Relaxed structures: Pm-3m ScF3(110) on P3221 SiO2(01-11)

4 cells of ScF3(110) on 3 of SiO2(01-11), with [1-1-1] along [1-213]; the film is strained by +4.7% and +3.9% in the plane and −3.6% along its normal. The learned potential PET-MAD placed the film on the substrate, for up to three pairs of terminations. DFT then relaxed up to 6 Å on each side of the interface, with the rest of the substrate held and the rest of the film rigid, and the same atoms of each slab alone.

The interface (84 F, 108 O, 28 Sc and 54 Si atoms), relaxed in r2SCAN+rVV10:
274
Lattice="-2.437 6.8404 0 -12.185 -6.8404 0 0 0 53.76" pbc="T T F"
O -13.514 -1.362 7.372
O -8.64 -1.362 7.372
O -3.766 -1.362 7.372
O -10.377 -3.368 8.171
O -7.94 3.472 8.171
O -3.065 3.472 8.171
Si -9.454 -2.025 8.486
Si -4.58 -2.025 8.486
Si -2.143 4.815 8.486
O -12.298 -5.225 8.636
O -9.861 1.616 8.636
O -4.987 1.616 8.636
Si -10.875 -4.575 9.056
Si -8.438 2.265 9.056
Si -3.564 2.265 9.056
O -12.319 0.99 9.185
O -7.445 0.99 9.185
O -2.571 0.99 9.185
O -10.539 -0.976 9.275
O -5.665 -0.976 9.275
Si -10.815 0.562 9.341
Si -5.941 0.562 9.341
Si -1.067 0.562 9.341
O -3.228 5.864 9.275
O -13.479 -2.534 9.844
O -8.605 -2.534 9.844
O -6.168 4.306 9.844
O -11.085 -4.132 10.617
O -8.648 2.708 10.617
O -3.774 2.708 10.617
O -10.47 0.84 11.287
O -5.596 0.84 11.287
O -0.722 0.84 11.287
Si -13.465 -2.137 11.375
Si -8.591 -2.137 11.375
Si -6.154 4.703 11.375
O -12.473 -0.868 11.659
O -7.599 -0.867 11.659
O -2.725 -0.868 11.659
Si -12.012 -4.604 11.809
Si -9.575 2.236 11.809
Si -4.701 2.236 11.809
O -10.006 -1.704 12.01
O -5.132 -1.704 12.01
O -2.695 5.136 12.01
O -13.042 -3.454 12.238
O -8.168 -3.454 12.238
Si -11.025 -0.511 12.229
Si -6.151 -0.511 12.229
Si -1.277 -0.511 12.229
O -5.731 3.386 12.238
O -11.078 -4.918 13.064
O -8.641 1.922 13.064
O -3.767 1.922 13.064
O -11.078 -0.194 13.805
O -6.204 -0.194 13.805
O -1.33 -0.194 13.805
Si -11.053 -4.657 14.66
Si -8.616 2.183 14.66
Si -3.742 2.183 14.66
O -12.947 -1.725 14.808
O -8.073 -1.725 14.808
O -3.199 -1.725 14.808
O -10.093 -3.396 14.98
O -7.656 3.445 14.98
O -2.782 3.444 14.98
Si -12.012 -0.438 15.095
Si -7.138 -0.438 15.095
Si -2.264 -0.438 15.095
O -12.53 -4.321 15.211
O -10.093 2.519 15.211
O -5.219 2.519 15.211
O -12.947 0.849 15.383
O -8.073 0.849 15.383
O -3.199 0.849 15.383
Si -13.49 -3.06 15.531
Si -8.616 -3.06 15.531
Si -6.179 3.78 15.531
O -11.078 -0.683 16.386
O -6.204 -0.683 16.386
O -1.33 -0.683 16.386
O -13.515 -2.799 17.127
O -8.641 -2.799 17.127
O -6.204 4.042 17.127
Si -11.053 -0.421 17.982
Si -6.179 -0.421 17.982
Si -1.305 -0.421 17.982
O -10.51 -4.33 18.13
O -8.073 2.51 18.13
O -3.199 2.51 18.13
O -10.093 0.84 18.302
O -5.219 0.84 18.302
O -0.345 0.84 18.302
Si -9.575 -3.043 18.417
Si -7.138 3.797 18.417
Si -2.264 3.797 18.417
O -12.53 -0.085 18.532
O -7.656 -0.085 18.532
O -2.782 -0.085 18.532
O -10.51 -1.756 18.704
O -5.636 -1.756 18.704
O -3.199 5.085 18.704
Si -11.053 -5.665 18.853
Si -8.616 1.176 18.853
Si -3.742 1.176 18.853
O -8.641 -3.287 19.708
O -6.204 3.553 19.708
O -1.33 3.553 19.708
O -11.078 -5.403 20.448
O -8.641 1.437 20.448
O -3.767 1.437 20.448
Si -8.605 -3.08 21.321
Si -13.485 -3 21.306
O -5.779 -0.088 21.34
Si -6.139 3.858 21.302
O -10.529 -0.138 21.38
O -12.514 -1.754 21.629
Si -4.804 1.159 21.646
O -7.659 -1.837 21.707
Si -9.566 1.116 21.725
O -5.142 5.078 21.687
Si -11.943 -5.593 21.798
O -5.191 -2.645 21.788
O -0.679 -0.075 21.768
O -10.087 -2.731 21.881
O -2.744 4.179 21.926
O -8.053 -4.423 22.036
O -12.913 -4.321 22.038
O -5.637 2.492 22.008
Si -11.03 -1.444 22.178
Si -6.173 -1.426 22.178
Si -3.713 5.393 22.395
O -8.624 0.686 22.95
O -3.891 0.771 22.901
O -10.899 -5.633 23.032
O -6.037 -1.159 23.757
O -11.052 -1.145 23.775
O -3.788 5.53 24.023
O -2.623 2.563 24.273
Si -3.697 1.351 24.372
Si -8.498 1.022 24.538
O -7.583 2.359 24.524
O -5.975 4.377 24.506
Si -10.842 -5.348 24.611
O -13.087 -2.377 24.771
O -9.833 -4.133 24.986
O -10.036 1.394 24.951
O -5.042 1.903 25.04
Si -11.972 -1.221 25.103
Si -1.332 2.978 25.084
O -12.323 -4.928 25.158
O -7.519 -2.773 25.208
Si -6.681 -1.362 25.242
Si -2.54 -1.339 25.184
Si -6.254 2.943 25.162
O -7.858 -0.241 25.291
O -3.095 0.184 25.257
O -12.82 0.147 25.358
Si -8.3 -4.114 25.5
O -5.585 -1.329 26.414
O -11.214 -1.57 26.459
F -1.91 2.943 26.628
O -4.869 5.122 26.728
F -8.377 1.607 26.811
F -6.423 3.124 26.751
F -8.373 -4.233 27.118
Sc -4.209 -1.683 27.86
F -2.871 0.656 28.193
Sc -11.336 -1.438 28.369
F -12.488 -3.187 28.518
Sc -9.019 1.963 28.499
Sc -1.659 2.072 28.498
F -10.211 0.227 28.557
F -7.983 3.694 28.639
F -5.263 -0.546 29.421
F -12.548 -5.803 29.507
F -10.019 -2.391 29.473
F -12.755 -0.552 29.478
F -5.378 4.478 29.491
F -7.681 1.005 29.569
F -2.873 3.073 29.581
F -7.952 -4.116 29.696
Sc -6.441 0.199 30.886
F -5.29 1.962 30.94
Sc -4.211 3.738 30.935
F -10.268 -4.864 31.035
Sc -8.98 -3.141 31.028
F -7.721 -1.482 30.972
Sc -13.854 0.251 30.999
F -2.937 5.439 31.007
F -7.771 -4.013 32.33
F -10.208 -2.302 32.33
F -12.645 -0.592 32.33
F -5.334 -0.592 32.33
F -7.771 1.118 32.33
F -0.46 1.118 32.33
F -2.897 2.828 32.33
F -5.334 4.538 32.33
F -12.645 -3.157 33.705
Sc -11.426 -1.447 33.705
Sc -4.115 -1.447 33.705
F -10.208 0.263 33.705
F -2.897 0.263 33.705
Sc -8.989 1.973 33.705
Sc -1.678 1.973 33.705
F -7.771 3.683 33.705
F -7.771 -4.013 35.079
F -10.208 -2.302 35.079
F -12.645 -0.592 35.079
F -5.334 -0.592 35.079
F -7.771 1.118 35.079
F -0.46 1.118 35.079
F -2.897 2.828 35.079
F -5.334 4.538 35.079
F -10.208 -4.867 36.453
Sc -8.989 -3.157 36.453
F -7.771 -1.447 36.453
Sc -13.863 0.263 36.453
Sc -6.552 0.263 36.453
F -5.334 1.973 36.453
Sc -4.115 3.683 36.453
F -2.897 5.393 36.453
F -7.771 -4.013 37.827
F -10.208 -2.302 37.827
F -12.645 -0.592 37.827
F -5.334 -0.592 37.827
F -7.771 1.118 37.827
F -0.46 1.118 37.827
F -2.897 2.828 37.827
F -5.334 4.538 37.827
F -12.645 -3.157 39.202
Sc -11.426 -1.447 39.202
Sc -4.115 -1.447 39.202
F -10.208 0.263 39.202
F -2.897 0.263 39.202
Sc -8.989 1.973 39.202
Sc -1.678 1.973 39.202
F -7.771 3.683 39.202
F -7.771 -4.013 40.576
F -10.208 -2.302 40.576
F -12.645 -0.592 40.576
F -5.334 -0.592 40.576
F -7.771 1.118 40.576
F -0.46 1.118 40.576
F -2.897 2.828 40.576
F -5.334 4.538 40.576
F -10.204 -4.872 41.89
Sc -8.994 -3.165 41.929
F -7.767 -1.451 41.89
Sc -13.868 0.255 41.929
Sc -6.557 0.255 41.929
F -5.33 1.969 41.89
Sc -4.12 3.675 41.929
F -2.893 5.389 41.89
F -12.535 -5.804 43.4
F -7.89 -3.933 43.407
F -10.098 -2.384 43.4
F -12.764 -0.513 43.407
F -5.453 -0.513 43.407
F -7.661 1.036 43.4
F -3.016 2.908 43.407
F -5.224 4.457 43.4
F -12.648 -3.165 44.407
F -10.21 0.255 44.407
F -2.9 0.255 44.407
F -7.774 3.675 44.407
Sc -11.436 -1.461 44.555
Sc -4.125 -1.46 44.555
Sc -8.999 1.96 44.555
Sc -1.688 1.96 44.555
F -11.423 -1.461 46.376
F -4.112 -1.46 46.376
F -8.986 1.96 46.376
F -1.675 1.96 46.376

The strained slab of Pm-3m ScF3(110) alone (84 F and 28 Sc atoms), relaxed in r2SCAN+rVV10:
112
Lattice="-2.437 6.8404 0 -12.185 -6.8404 0 0 0 33.6" pbc="T T F"
F -11.418 -1.453 6.885
F -4.103 -1.455 6.885
F -8.991 1.975 6.885
F -1.678 1.974 6.885
Sc -11.421 -1.445 8.694
Sc -4.11 -1.445 8.694
Sc -8.986 1.976 8.694
Sc -1.675 1.976 8.694
F -12.643 -3.157 8.877
F -10.207 0.263 8.877
F -2.896 0.263 8.877
F -7.77 3.683 8.877
F -12.528 -5.81 9.847
F -7.887 -3.93 9.847
F -10.091 -2.39 9.847
F -12.761 -0.509 9.846
F -5.451 -0.51 9.846
F -7.654 1.03 9.846
F -3.013 2.911 9.847
F -5.217 4.451 9.848
Sc -8.99 -3.162 11.323
Sc -13.864 0.259 11.323
Sc -6.553 0.259 11.323
Sc -4.116 3.679 11.324
F -10.209 -4.872 11.366
F -7.772 -1.451 11.366
F -5.335 1.969 11.367
F -2.898 5.389 11.367
F -7.772 -4.018 12.678
F -10.209 -2.308 12.678
F -12.646 -0.598 12.678
F -5.335 -0.597 12.678
F -7.772 1.113 12.678
F -0.461 1.113 12.678
F -2.898 2.823 12.678
F -5.335 4.533 12.678
F -12.646 -3.163 14.052
Sc -11.428 -1.452 14.052
Sc -4.117 -1.452 14.052
F -10.209 0.258 14.052
F -2.898 0.258 14.052
Sc -8.991 1.968 14.052
Sc -1.68 1.968 14.052
F -7.772 3.678 14.052
F -7.772 -4.018 15.427
F -10.209 -2.308 15.427
F -12.646 -0.598 15.427
F -5.335 -0.597 15.427
F -7.772 1.113 15.427
F -0.461 1.113 15.427
F -2.898 2.823 15.427
F -5.335 4.533 15.427
F -10.209 -4.873 16.801
Sc -8.991 -3.163 16.801
F -7.772 -1.452 16.801
Sc -13.865 0.258 16.801
Sc -6.553 0.258 16.801
F -5.335 1.968 16.801
Sc -4.117 3.678 16.801
F -2.898 5.388 16.801
F -7.772 -4.018 18.175
F -10.209 -2.308 18.175
F -12.646 -0.598 18.175
F -5.335 -0.597 18.175
F -7.772 1.113 18.175
F -0.461 1.113 18.175
F -2.898 2.823 18.175
F -5.335 4.533 18.175
F -12.646 -3.163 19.549
Sc -11.428 -1.452 19.549
Sc -4.117 -1.452 19.549
F -10.209 0.258 19.549
F -2.898 0.258 19.549
Sc -8.991 1.968 19.549
Sc -1.68 1.968 19.549
F -7.772 3.678 19.549
F -7.772 -4.018 20.924
F -10.209 -2.308 20.924
F -12.646 -0.598 20.924
F -5.335 -0.597 20.924
F -7.772 1.113 20.924
F -0.461 1.113 20.924
F -2.898 2.823 20.924
F -5.335 4.533 20.924
F -10.205 -4.877 22.238
F -7.768 -1.457 22.238
F -5.331 1.964 22.238
F -2.894 5.384 22.238
Sc -8.995 -3.171 22.277
Sc -13.869 0.25 22.277
Sc -6.558 0.25 22.277
Sc -4.121 3.67 22.277
F -12.537 -5.809 23.748
F -10.1 -2.389 23.748
F -7.663 1.031 23.748
F -5.226 4.451 23.748
F -7.891 -3.938 23.755
F -12.765 -0.518 23.755
F -5.454 -0.518 23.755
F -3.017 2.902 23.755
F -12.649 -3.171 24.755
F -10.212 0.249 24.755
F -2.901 0.249 24.755
F -7.775 3.67 24.755
Sc -11.437 -1.466 24.903
Sc -4.126 -1.466 24.903
Sc -9 1.955 24.903
Sc -1.689 1.954 24.903
F -11.424 -1.466 26.724
F -4.113 -1.466 26.724
F -8.987 1.954 26.724
F -1.676 1.954 26.724
